Relaxed point defects in In2Te (P-3m1)

Each is one defect in a periodic cell, named by the atoms that it adds and removes. Nearby atoms may have rearranged, and its site needn't be the most stable one. Unless it was free, the lattice is the bulk crystal's, which may come from another functional.

One interstitial N atom (In48NTe24), relaxed in r2SCAN with the lattice free:
73
Lattice="0 0 11.2436 13.1285 7.5797 0 -13.1285 7.5797 0.0001" pbc="T T T"
Te -6.527 3.785 0.036
Te 6.552 3.785 0.036
Te -4.355 7.546 0.036
Te 4.38 7.546 0.036
Te -2.159 11.379 0.036
Te 2.185 11.379 0.036
Te -8.749 7.576 0.06
Te 0.013 7.559 0.06
Te 8.775 7.576 0.06
In 0.013 2.517 0.942
In -4.363 10.097 1.835
In 4.389 10.097 1.835
In -4.252 2.463 1.94
In -2.073 6.237 1.94
In 2.098 6.237 1.94
In -6.523 6.29 1.885
In 6.549 6.29 1.885
In -10.937 6.43 1.94
In 10.962 6.43 1.94
In -8.851 10.043 1.94
In 0.013 10.129 1.885
N 0.013 2.517 3.026
In -1.81 1.465 3.667
In 1.835 1.465 3.667
In 0.013 4.621 3.667
In -4.37 5.047 3.838
In 4.396 5.047 3.838
In -2.192 8.794 3.784
In 2.218 8.794 3.784
In -6.578 8.868 3.784
In 6.603 8.868 3.784
In -4.321 12.628 3.784
In 0.013 12.615 3.838
In 4.346 12.628 3.784
Te -8.742 7.571 5.627
Te 0.013 7.567 5.627
Te 8.767 7.571 5.627
Te -2.214 3.802 5.742
Te 2.239 3.802 5.742
Te -4.387 7.602 5.654
Te 4.412 7.602 5.654
Te -2.192 11.323 5.654
Te 2.217 11.323 5.654
Te -6.512 11.364 5.654
Te 6.537 11.364 5.654
Te 0.013 15.105 5.742
In -6.702 6.393 7.409
In 6.727 6.393 7.409
In 0.013 9.923 7.409
In -2.194 6.356 7.455
In 2.22 6.356 7.455
In -8.687 10.088 7.455
In -4.363 10.097 7.515
In 4.389 10.097 7.515
In 8.713 10.088 7.455
In -2.209 13.845 7.455
In 2.234 13.845 7.455
In 0.013 2.517 7.553
In -4.573 5.164 9.277
In 0.013 5.174 9.317
In 4.599 5.164 9.277
In -10.815 8.768 9.317
In 10.84 8.768 9.317
In 0.013 12.381 9.277
In -6.524 8.826 9.481
In 6.549 8.826 9.481
In -2.183 8.861 9.481
In 2.209 8.861 9.481
In -4.383 12.602 9.481
In 4.409 12.602 9.481
Te -2.25 3.823 11.088
Te 2.276 3.823 11.088
Te 0.013 15.063 11.088
